Relaxed point defects in Cu2O (Pn-3m)

Each is one defect in a periodic cell, named by the atoms that it adds and removes. Nearby atoms may have rearranged, and its site needn't be the most stable one. Unless it was free, the lattice is the bulk crystal's, which may come from another functional.

P in place of one O atom (Cu36O17P, atomic moments summing to 1 μB), loosely relaxed in HSE06:
54
Lattice="0 -4.2457 -8.4914 -8.4914 0 4.2457 -4.2457 8.4914 0" pbc="T T T"
Cu -0.261 -4.01 -8.338
O -3.109 1.18 -7.42
Cu -4.14 -2.065 -6.576
Cu -4.207 2.216 -6.36
Cu -6.418 4.205 -6.377
Cu -2.148 0.044 -6.338
O -5.117 -0.819 -5.677
O -5.346 3.194 -5.285
O -9.509 3.264 -5.334
O -1.208 -1.085 -5.237
Cu -6.156 -2.07 -4.758
Cu -8.461 0.099 -4.264
Cu -4.252 0.067 -4.33
Cu -6.317 2.079 -4.2
Cu -10.531 2.216 -4.232
Cu -4.272 4.248 -4.23
Cu -8.49 4.285 -4.191
Cu -2.22 -2.135 -4.137
Cu -2.147 1.955 -4.092
P -7.078 -3.063 -3.108
O -7.261 0.934 -3.143
O -3.318 0.998 -3.059
O -7.469 5.294 -3.038
Cu -6.723 -0.868 -2.61
Cu -8.873 -2.29 -2.18
Cu -2.164 -0.038 -2.071
Cu -4.205 6.397 -2.119
Cu -4.293 -2.077 -2.024
Cu -8.325 1.894 -2.018
Cu -4.295 2.144 -2.034
Cu -6.359 4.247 -2.028
Cu -10.336 3.979 -1.945
O -5.458 -0.954 -1.127
O -5.239 7.472 -1.054
O -9.389 2.822 -0.853
O -5.283 3.229 -0.948
Cu -4.35 0.039 -0.08
Cu -10.671 6.399 -0.064
Cu -6.378 6.432 -0.067
Cu -6.381 2.123 0.043
Cu -2.13 2.155 -0.047
Cu -8.481 4.136 0.048
Cu -4.165 4.347 0.009
Cu -8.561 -0.065 0.05
O -7.525 5.416 0.943
O -3.153 0.985 0.952
O -11.677 5.321 1.039
O -7.486 1.051 1.063
Cu -6.352 4.421 1.923
Cu -6.387 0.041 2.126
Cu -10.616 4.292 2.117
Cu -8.514 6.434 2.078
Cu -8.505 2.143 2.156
O -9.546 3.265 3.194

P in place of one O atom (Cu36O17P, charge -1), loosely relaxed in HSE06:
54
Lattice="0 -4.2457 -8.4914 -8.4914 0 4.2457 -4.2457 8.4914 0" pbc="T T T"
O -3.114 1.199 -7.451
Cu -4.094 -2.082 -6.558
Cu -4.203 2.223 -6.374
Cu -6.328 4.22 -6.365
Cu -2.186 0.072 -6.34
O -5.102 -0.869 -5.658
O -9.498 3.279 -5.353
O -5.322 3.168 -5.258
O -1.338 -1.038 -5.157
Cu -6.153 -2.055 -4.664
Cu -8.424 0.072 -4.257
Cu -4.279 0.056 -4.312
Cu -10.54 2.242 -4.262
Cu -4.243 4.26 -4.251
Cu -6.322 2.073 -4.188
Cu -8.509 4.273 -4.175
Cu -2.303 -2.156 -4.093
Cu -2.162 1.995 -4.116
P -7.198 -3.08 -3.097
O -7.262 0.947 -3.121
O -3.346 1.05 -3.091
O -7.522 5.261 -2.986
Cu -6.727 -0.886 -2.548
Cu -4.238 6.373 -2.152
Cu -2.228 -0.02 -2.108
Cu -8.799 -2.155 -2.007
Cu -4.318 -2.062 -1.994
Cu -8.342 1.915 -2.031
Cu -4.305 2.164 -2.026
Cu -6.381 4.228 -2.004
Cu -10.377 4.02 -1.943
O -5.348 7.408 -1.134
O -5.383 -0.894 -1.046
O -9.403 2.855 -0.877
O -5.286 3.232 -0.93
Cu -0.09 0.085 -0.07
Cu -8.597 -0.058 0.046
Cu -4.25 0.077 -0.021
Cu -6.375 2.108 0.039
Cu -2.024 2.173 -0.041
Cu -4.164 4.346 0.009
Cu -6.411 6.397 -0.05
Cu -10.621 6.452 -0.011
Cu -8.486 4.136 0.054
O -7.492 1.038 1.03
O -3.041 1.025 0.978
O -11.662 5.337 1.028
O -7.514 5.373 0.99
Cu -6.336 4.38 1.959
Cu -6.38 0.046 2.102
Cu -8.484 2.14 2.137
Cu -10.596 4.311 2.097
Cu -8.495 6.435 2.091
O -9.51 3.293 3.152

P in place of one O atom (Cu36O17P, charge +1), loosely relaxed in HSE06:
54
Lattice="0 -4.2457 -8.4914 -8.4914 0 4.2457 -4.2457 8.4914 0" pbc="T T T"
Cu -0.331 -3.958 -8.259
O -3.139 1.144 -7.394
Cu -4.179 -2.05 -6.565
Cu -4.234 2.206 -6.354
Cu -6.464 4.21 -6.378
Cu -2.127 0.056 -6.306
O -5.163 -0.82 -5.644
O -9.536 3.236 -5.297
O -5.371 3.204 -5.297
O -1.106 -1.04 -5.235
Cu -6.155 -2.094 -4.713
Cu -4.239 0.061 -4.327
Cu -2.152 -2.104 -4.17
Cu -8.497 0.128 -4.232
Cu -6.318 2.087 -4.184
Cu -10.555 2.175 -4.205
Cu -4.278 4.236 -4.237
Cu -8.49 4.284 -4.206
Cu -2.123 1.947 -4.058
P -7.085 -3.054 -3.059
O -7.274 0.942 -3.128
O -7.42 5.299 -3.108
O -3.286 0.957 -3.042
Cu -6.745 -0.856 -2.624
Cu -8.942 -2.302 -2.213
Cu -4.231 -2.09 -2.069
Cu -2.105 -0.052 -2.054
Cu -6.344 4.232 -2.078
Cu -4.155 6.397 -2.135
Cu -8.306 1.916 -1.98
Cu -4.292 2.104 -2.042
Cu -10.35 3.983 -1.9
O -5.446 -1.002 -1.195
O -5.282 3.213 -0.983
O -5.136 7.501 -1.035
O -9.375 2.845 -0.812
Cu -10.685 6.351 -0.173
Cu -4.38 0.006 -0.112
Cu -6.316 6.463 -0.077
Cu -2.191 2.166 -0.033
Cu -4.184 4.329 -0.003
Cu -8.514 -0.016 0.109
Cu -6.372 2.14 0.051
Cu -8.461 4.181 0.057
O -7.5 5.477 0.929
O -3.216 0.981 0.951
O -11.655 5.314 0.997
O -7.447 1.102 1.136
Cu -6.357 4.452 1.926
Cu -10.614 4.304 2.125
Cu -8.511 6.45 2.091
Cu -6.395 0.056 2.199
Cu -8.51 2.166 2.208
O -9.573 3.274 3.238
